Relaxed surfaces of LuCuTe2 (P3m1)

Miller indices refer to the conventional cell with roughly a = 4.3 Å, c = 6.9 Å. A slab's termination, or an adsorbate's site, needn't be the most stable one. Unless it was free, the lattice is the bulk crystal's, which may come from another functional.

A (0001) slab (2 Cu, 2 Lu and 4 Te atoms), relaxed in r2SCAN with the first 4 atoms held:
8
Lattice="4.2943 0 0 -2.1472 3.719 0 0 0 26.337" pbc="T T F"
Te 2.147 1.24 11.118
Cu 0 2.479 11.868
Te 0 2.479 14.469
Lu 0 0 16.114
Te 0 2.479 7.559
Lu 0 0 9.12
Cu 0 2.479 17.543
Te 2.147 1.24 18.242

A (11-20) slab (7 Cu, 7 Lu and 14 Te atoms), relaxed in r2SCAN:
28
Lattice="6.8495 0 0 0 7.438 0 0 0 28.123" pbc="T T F"
Te 5.303 5.126 7.367
Te 1.684 2.395 7.461
Lu 6.831 0.057 8.048
Cu 2.988 4.467 8.191
Cu 2.474 1.308 9.638
Lu 6.825 3.789 9.562
Te 1.909 6.184 9.796
Te 5.094 1.348 9.878
Te 1.787 2.5 11.882
Te 5.224 4.969 11.876
Lu 6.818 0.028 11.985
Cu 2.642 4.939 11.971
Cu 2.524 1.304 14.061
Te 5.141 1.285 14.061
Lu 6.841 3.742 14.061
Te 1.853 6.228 14.061
Lu 6.818 0.028 16.138
Te 1.787 2.5 16.241
Cu 2.642 4.939 16.152
Te 5.224 4.969 16.247
Te 5.094 1.348 18.245
Te 1.909 6.184 18.327
Cu 2.474 1.308 18.485
Lu 6.825 3.789 18.561
Cu 2.988 4.467 19.932
Lu 6.831 0.057 20.075
Te 1.684 2.395 20.662
Te 5.303 5.126 20.756

A (10-13) slab (7 Cu, 7 Lu and 14 Te atoms), relaxed in r2SCAN with the first 9 atoms held:
28
Lattice="4.2943 0 0 2.1472 13.0917 0 0 0 28.5982" pbc="T T F"
Lu 2.147 10.336 12.264
Cu 4.294 0.719 13.186
Te 4.294 12.362 13.195
Te 2.147 5.249 13.457
Lu 4.294 7.166 14.21
Te 2.147 9.192 15.141
Cu 4.294 10.641 15.131
Te 4.294 2.08 15.403
Lu 2.147 3.997 16.156
Te 2.147 1.69 7.584
Lu 4.294 3.426 8.632
Te 2.147 5.605 8.968
Te 2.147 11.542 9.583
Cu 4.294 6.271 10.118
Lu 2.147 0.35 10.215
Cu 2.147 4.097 11.091
Te 4.294 2.481 11.357
Te 4.294 8.393 11.524
Te 4.294 6.037 17.138
Cu 2.147 7.572 17.218
Te 4.294 12.003 17.309
Lu 4.294 0.772 18.1
Cu 4.294 3.678 18.141
Te 2.147 2.917 19.292
Te 2.147 8.634 19.577
Lu 4.294 10.555 19.831
Cu 2.147 0.508 20.114
Te 2.147 12.587 21.061

A (10-12) slab (6 Cu, 6 Lu and 12 Te atoms), relaxed in r2SCAN with the first 8 atoms held:
24
Lattice="4.2943 0 0 0 10.1113 0 0 0 28.7299" pbc="T T F"
Te 2.147 7.253 12.659
Lu 0 9.279 13.029
Cu 0 2.754 13.264
Te 2.147 1.335 13.552
Te 0 4.517 15.178
Lu 2.147 6.543 15.548
Cu 2.147 0.019 15.783
Te 0 8.71 16.071
Te 2.147 2.605 7.59
Te 2.147 6.722 8.172
Lu 0 4.524 8.258
Cu 0 7.605 9.173
Te 0 9.966 10.126
Lu 2.147 1.885 10.464
Cu 2.147 5.694 10.562
Te 0 4.119 11.112
Te 2.147 1.846 17.602
Lu 0 3.883 18.062
Cu 0 7.566 18.457
Te 2.147 6.059 18.612
Cu 2.147 4.06 20.19
Lu 2.147 0.954 20.355
Te 0 9.118 20.504
Te 0 3.153 21.204
